Relaxed point defects in Hf3Si (P42/n)

Each is one defect in a periodic cell, named by the atoms that it adds and removes. Nearby atoms may have rearranged, and its site needn't be the most stable one. Unless it was free, the lattice is the bulk crystal's, which may come from another functional.

One interstitial He atom (HeHf48Si16), relaxed in r2SCAN with the lattice free:
65
Lattice="-0.0154 0.0058 -10.7794 -10.8574 -0.0025 5.3742 -0.008 10.8604 -5.3955" pbc="T T T"
Si -0.482 8.611 -13.655
Hf -3.008 9.671 -13.336
Hf -0.368 4.681 -12.075
Hf -4.212 7.867 -10.927
Hf -1.198 8.464 -10.92
Si -2.262 5.94 -10.586
Si -3.15 10.395 -10.581
Hf -7.25 6.965 -9.571
Hf -9.017 9.342 -9.563
Hf -5.747 10.158 -9.469
Hf -0.725 0.365 -9.356
Hf -4.685 5.087 -9.404
Hf -3.884 1.857 -9.326
Hf -1.513 3.638 -9.284
Si -4.95 7.673 -8.288
Si -0.476 8.622 -8.263
Hf -8.444 4.238 -8.238
Si -5.914 3.19 -7.903
Hf -2.395 6.64 -7.936
Hf -3.068 9.548 -7.943
Hf -9.308 7.252 -6.904
Hf -6.947 9.068 -6.892
Hf -6.195 5.81 -6.779
Hf -10.074 10.503 -6.781
Hf -5.035 0.792 -6.703
Hf -0.348 4.688 -6.682
Hf -3.613 3.906 -6.593
Hf -1.772 1.562 -6.525
Si -7.66 0.509 -5.582
Si -8.605 4.95 -5.591
Hf -4.211 7.854 -5.538
Hf -1.194 8.468 -5.525
Hf -6.633 3.047 -5.259
Hf -9.652 2.413 -5.238
Si -2.247 5.942 -5.191
Si -3.144 10.387 -5.224
Hf -7.243 6.977 -4.179
Hf -9.01 9.353 -4.181
Hf -0.617 0.332 -4.054
Hf -10.493 6.195 -4.089
Hf -5.762 10.136 -4.094
Hf -3.973 1.921 -4.049
Hf -4.681 5.101 -4.011
Hf -1.515 3.628 -3.916
Hf -8.447 4.242 -2.852
Si -4.92 7.714 -2.89
Hf -7.811 1.231 -2.844
He -2.154 0.524 -2.659
Si -10.342 2.267 -2.495
Si -5.918 3.203 -2.512
Hf -2.392 6.65 -2.543
Hf -9.304 7.257 -1.496
Hf -6.956 9.062 -1.504
Hf -6.174 5.819 -1.395
Hf -10.034 10.475 -1.374
Hf -5.05 0.783 -1.32
Hf -3.595 3.895 -1.221
Hf -1.686 1.689 -0.973
Si -7.651 0.515 -0.199
Si -8.586 4.949 -0.202
Hf -9.625 2.422 0.142
Hf -6.612 3.044 0.136
Hf -10.483 6.185 1.297
Hf -7.807 1.223 2.545
Si -10.343 2.252 2.879

One interstitial O atom (Hf48OSi16), relaxed in r2SCAN with the lattice free:
65
Lattice="-0.0038 -0.0389 -10.7935 -10.8935 0.0328 5.3929 -0.0153 10.794 -5.3573" pbc="T T T"
Si -0.55 8.515 -13.699
Hf -3.055 9.583 -13.29
Hf -0.377 4.616 -12.096
Hf -4.287 7.784 -10.902
Hf -1.335 8.424 -10.868
Si -2.271 5.877 -10.579
Si -3.248 10.331 -10.529
Hf -7.265 6.906 -9.578
Hf -9.087 9.26 -9.491
Hf -0.76 0.332 -9.372
Hf -4.696 5.018 -9.376
Hf -5.844 10.06 -9.427
Hf -3.921 1.797 -9.281
Hf -1.542 3.574 -9.268
Si -4.958 7.62 -8.257
Hf -8.497 4.196 -8.234
Si -0.55 8.563 -8.164
Si -5.959 3.147 -7.868
Hf -2.417 6.593 -7.931
Hf -3.082 9.591 -7.895
Hf -9.267 7.13 -7.008
Hf -6.938 8.988 -6.862
Hf -6.222 5.754 -6.757
Hf -5.117 0.734 -6.694
Hf -0.392 4.612 -6.683
Hf -10.159 10.379 -6.717
Hf -1.829 1.502 -6.582
Hf -3.641 3.865 -6.579
Si -7.732 0.483 -5.559
Si -8.639 4.917 -5.571
Hf -4.255 7.785 -5.502
O -10.174 8.203 -5.465
Hf -1.26 8.421 -5.491
Hf -9.691 2.399 -5.222
Hf -6.673 2.997 -5.215
Si -2.287 5.885 -5.184
Si -3.211 10.321 -5.15
Hf -10.521 6.266 -4.14
Hf -7.221 6.924 -4.104
Hf -4.709 5.037 -3.97
Hf -9.06 9.295 -4.047
Hf -5.821 10.06 -4.024
Hf -0.828 0.403 -3.941
Hf -3.928 1.827 -3.873
Hf -1.542 3.583 -3.89
Hf -7.891 1.183 -2.808
Hf -8.512 4.229 -2.83
Si -4.948 7.657 -2.847
Si -10.403 2.237 -2.474
Si -5.976 3.162 -2.469
Hf -2.431 6.611 -2.523
Hf -9.365 7.214 -1.511
Hf -6.221 5.77 -1.363
Hf -6.995 9.007 -1.416
Hf -5.102 0.754 -1.287
Hf -10.169 10.484 -1.304
Hf -1.829 1.541 -1.186
Hf -3.65 3.882 -1.169
Si -7.73 0.468 -0.163
Si -8.654 4.916 -0.18
Hf -9.69 2.381 0.175
Hf -6.674 3.012 0.181
Hf -10.572 6.153 1.305
Hf -7.872 1.22 2.589
Si -10.403 2.284 2.924

One interstitial H atom (HHf48Si16), relaxed in r2SCAN with the lattice free:
65
Lattice="-0.0076 -0.0061 10.7711 10.853 -0.0037 5.3779 -0.0044 10.8429 5.3793" pbc="T T T"
Hf 3.008 1.215 2.534
Si 0.483 2.267 2.875
Hf 5.754 0.768 4.072
Si 3.16 0.497 5.185
Si 2.242 4.942 5.173
Hf 1.198 2.413 5.516
Hf 4.209 3.033 5.52
Hf 3.592 6.967 6.575
Hf 1.808 9.326 6.585
Hf 0.347 6.187 6.671
Hf 10.095 0.364 6.764
Hf 9.312 3.606 6.833
Hf 6.168 5.071 6.754
Hf 6.949 1.83 6.893
Hf 3.01 1.218 7.919
Hf 2.392 4.225 7.913
Si 5.906 7.685 7.862
Hf 8.434 6.642 8.204
Si 0.489 2.263 8.254
Si 4.916 3.183 8.257
Hf 1.514 7.249 9.268
Hf 3.876 9.032 9.26
Hf 5.765 0.756 9.447
Hf 10.477 4.679 9.437
Hf 4.654 5.796 9.365
Hf 0.741 10.489 9.37
Hf 9.024 1.542 9.55
Hf 7.23 3.9 9.541
Si 3.157 0.499 10.566
Si 2.237 4.938 10.558
Hf 6.621 7.842 10.601
Hf 9.627 8.456 10.598
Hf 1.187 2.408 10.904
Hf 4.204 3.027 10.898
Si 8.582 5.928 10.941
Si 7.668 10.377 10.942
Hf 3.589 6.962 11.96
Hf 1.8 9.32 11.966
Hf 10.087 0.365 12.141
Hf 6.165 5.069 12.137
Hf 0.338 6.18 12.056
Hf 5.05 10.101 12.065
Hf 6.945 1.841 12.224
Hf 9.322 3.619 12.216
Si 5.904 7.685 13.246
Si 10.343 8.597 13.245
Hf 2.381 4.227 13.298
Si 4.889 3.192 13.636
Hf 8.431 6.641 13.588
Hf 7.816 9.645 13.591
H 7.24 1.981 14.245
Hf 1.514 7.243 14.647
Hf 3.876 9.033 14.646
Hf 10.472 4.671 14.823
Hf 4.651 5.8 14.752
Hf 0.745 10.48 14.754
Hf 7.218 3.917 14.922
Hf 9.076 1.533 14.951
Hf 6.616 7.836 15.989
Hf 9.622 8.448 15.987
Si 8.573 5.92 16.327
Si 7.661 10.363 16.331
Hf 5.048 10.102 17.448
Si 10.339 8.593 18.631
Hf 7.811 9.633 18.969

One interstitial F atom (FHf48Si16), relaxed in r2SCAN with the lattice free:
65
Lattice="-0.043 0.0051 10.7905 10.8146 0.0151 5.3518 0.0341 10.8879 -5.3902" pbc="T T T"
Hf 1.534 7.267 -1.5
Hf 3.894 9.085 -1.508
Hf 0.774 10.548 -1.394
Si 2.234 4.951 -0.214
Hf 6.631 7.863 -0.151
Hf 1.18 2.437 0.11
Si 7.667 10.398 0.171
Hf 3.596 6.979 1.19
Hf 1.823 9.359 1.197
Hf 0.355 6.205 1.285
Hf 5.052 10.136 1.295
Hf 6.185 5.102 1.401
Si 10.374 8.691 2.444
Hf 2.993 1.221 2.523
Hf 2.391 4.239 2.535
Si 5.905 7.706 2.499
F 8.086 4.692 2.748
Hf 8.482 6.826 2.778
Hf 7.816 9.726 2.818
Si 0.474 2.282 2.86
Si 4.911 3.19 2.877
Hf 1.529 7.274 3.893
Hf 3.873 9.086 3.886
Hf 10.427 4.713 4.019
Hf 4.625 5.831 4.017
Hf 0.74 10.542 3.995
Hf 5.76 0.78 4.073
Hf 8.99 1.502 4.151
Hf 7.064 3.749 4.422
Si 3.144 0.509 5.178
Si 2.23 4.958 5.182
Hf 6.606 7.877 5.229
Hf 9.625 8.498 5.198
Hf 1.173 2.423 5.511
Hf 4.198 3.048 5.548
Si 8.549 5.981 5.57
Si 7.656 10.394 5.558
Hf 3.566 6.991 6.601
Hf 1.809 9.377 6.585
Hf 10.073 0.393 6.723
Hf 0.351 6.232 6.674
Hf 5.031 10.156 6.683
Hf 9.264 3.632 6.787
Hf 6.117 5.123 6.804
Hf 6.901 1.815 6.888
Hf 2.974 1.227 7.923
Hf 2.345 4.238 7.931
Si 5.876 7.734 7.893
Si 10.323 8.649 7.853
Hf 8.413 6.7 8.189
Hf 7.788 9.699 8.21
Si 0.427 2.276 8.258
Si 4.874 3.206 8.288
Hf 10.44 4.706 9.405
Hf 4.612 5.834 9.403
Hf 5.728 0.776 9.468
Hf 8.984 1.559 9.52
Hf 7.17 3.919 9.621
Si 3.117 0.526 10.572
Hf 9.596 8.516 10.598
Hf 4.176 3.06 10.929
Si 8.557 5.985 10.892
Hf 9.318 3.559 12.049
Hf 10.038 0.374 12.114
Hf 6.891 1.78 12.214

One interstitial C atom (CHf48Si16), relaxed in r2SCAN with the lattice free:
65
Lattice="-0.0865 -0.0011 10.8174 10.826 -0.0023 5.3213 -0.045 10.8018 5.4076" pbc="T T T"
Hf 3.002 1.181 2.512
Si 0.487 2.24 2.899
Hf 5.752 0.76 4.011
Si 3.127 0.46 5.169
Si 2.176 4.884 5.221
Hf 4.162 3.011 5.483
Hf 1.159 2.357 5.559
Hf 3.551 6.895 6.615
Hf 10.055 0.355 6.724
Hf 6.16 5.004 6.713
Hf 1.773 9.288 6.679
Hf 6.91 1.8 6.835
Hf 9.288 3.582 6.825
Hf 0.253 6.073 6.785
Si 5.902 7.628 7.796
Hf 2.952 1.124 7.913
Hf 2.337 4.138 7.946
Si 4.871 3.105 8.23
Hf 8.419 6.568 8.196
Si 0.428 2.211 8.315
Hf 3.825 9.008 9.17
Hf 4.646 5.707 9.255
Hf 1.46 7.203 9.273
Hf 5.719 0.715 9.425
Hf 0.678 10.418 9.423
Hf 8.989 1.501 9.514
Hf 7.184 3.844 9.506
Hf 10.37 4.571 9.469
Si 3.105 0.448 10.565
Si 2.179 4.883 10.557
Hf 6.58 7.779 10.556
Hf 9.507 8.406 10.635
Hf 4.131 2.994 10.894
Si 8.508 5.855 10.944
Si 7.589 10.321 10.927
Hf 1.134 2.379 10.97
Hf 3.706 6.919 11.655
Hf 4.993 10.039 12.037
Hf 10.021 0.33 12.13
Hf 6.118 4.999 12.132
Hf 1.735 9.159 12.109
Hf 6.851 1.794 12.243
Hf 0.379 6.212 12.16
Hf 9.228 3.556 12.251
Si 5.844 7.622 13.206
Hf 2.268 4.271 13.329
Si 10.257 8.546 13.256
C 2.478 6.932 13.366
Si 4.792 3.186 13.649
Hf 8.356 6.591 13.595
Hf 7.741 9.586 13.583
Hf 3.685 8.917 14.55
Hf 4.404 5.829 14.694
Hf 10.392 4.638 14.843
Hf 8.929 1.517 14.935
Hf 7.116 3.871 14.942
Hf 0.613 10.422 14.859
Hf 1.19 7.243 14.994
Hf 6.464 7.77 15.949
Hf 9.561 8.388 16.011
Si 8.503 5.892 16.346
Si 7.565 10.284 16.333
Hf 4.956 10.052 17.473
Si 10.188 8.551 18.681
Hf 7.686 9.609 18.997

One interstitial P atom (Hf48PSi16), relaxed in r2SCAN with the lattice free:
65
Lattice="-0.0101 -0.1079 10.8531 10.8201 -0.0468 5.4164 0.0021 10.8503 5.3177" pbc="T T T"
Hf 3.03 1.197 2.59
Si 0.496 2.235 2.897
Hf 5.705 0.653 4.263
Si 2.239 4.913 5.162
Si 3.117 0.451 5.266
Hf 4.157 2.994 5.535
Hf 1.142 2.382 5.568
Hf 1.819 9.32 6.548
Hf 3.582 6.941 6.559
Hf 6.08 5.104 6.675
Hf 0.354 6.141 6.669
Hf 10.103 0.278 6.826
Hf 9.351 3.561 6.764
Hf 6.955 1.776 6.869
Hf 2.385 4.172 7.927
Si 5.891 7.669 7.852
Hf 3.032 1.159 8.011
Hf 8.467 6.697 8.146
Si 0.484 2.198 8.321
Si 4.924 3.146 8.265
Hf 7.379 4.157 9.108
Hf 4.599 5.801 9.323
Hf 1.525 7.172 9.291
Hf 3.868 8.985 9.29
Hf 10.468 4.642 9.43
Hf 0.738 10.457 9.372
Hf 5.796 0.724 9.578
Hf 9 1.526 9.684
Si 2.259 4.858 10.589
Hf 6.602 7.75 10.607
Hf 9.662 8.402 10.617
Si 3.193 0.416 10.685
P 6.888 2.739 10.925
Si 8.584 5.891 10.942
Hf 1.204 2.32 10.984
Hf 4.235 2.964 10.974
Si 7.669 10.259 11.014
Hf 3.615 6.87 11.995
Hf 1.815 9.254 11.963
Hf 0.39 6.118 12.086
Hf 5.03 10.008 12.106
Hf 9.219 3.517 12.23
Hf 6.199 4.947 12.182
Hf 10.083 0.232 12.28
Hf 7.039 1.408 12.868
Hf 2.403 4.111 13.349
Si 5.921 7.586 13.295
Si 10.33 8.508 13.289
Hf 8.427 6.514 13.619
Hf 7.817 9.607 13.677
Si 4.91 3.047 13.769
Hf 1.537 7.135 14.711
Hf 3.893 8.954 14.693
Hf 4.655 5.681 14.801
Hf 0.786 10.408 14.811
Hf 10.455 4.569 14.901
Hf 7.237 3.769 15.057
Hf 9.066 1.4 15.176
Hf 6.62 7.726 16.048
Hf 9.629 8.332 16.05
Si 8.575 5.816 16.385
Si 7.661 10.236 16.425
Hf 5.019 9.949 17.539
Si 10.372 8.488 18.71
Hf 7.816 9.486 19.093
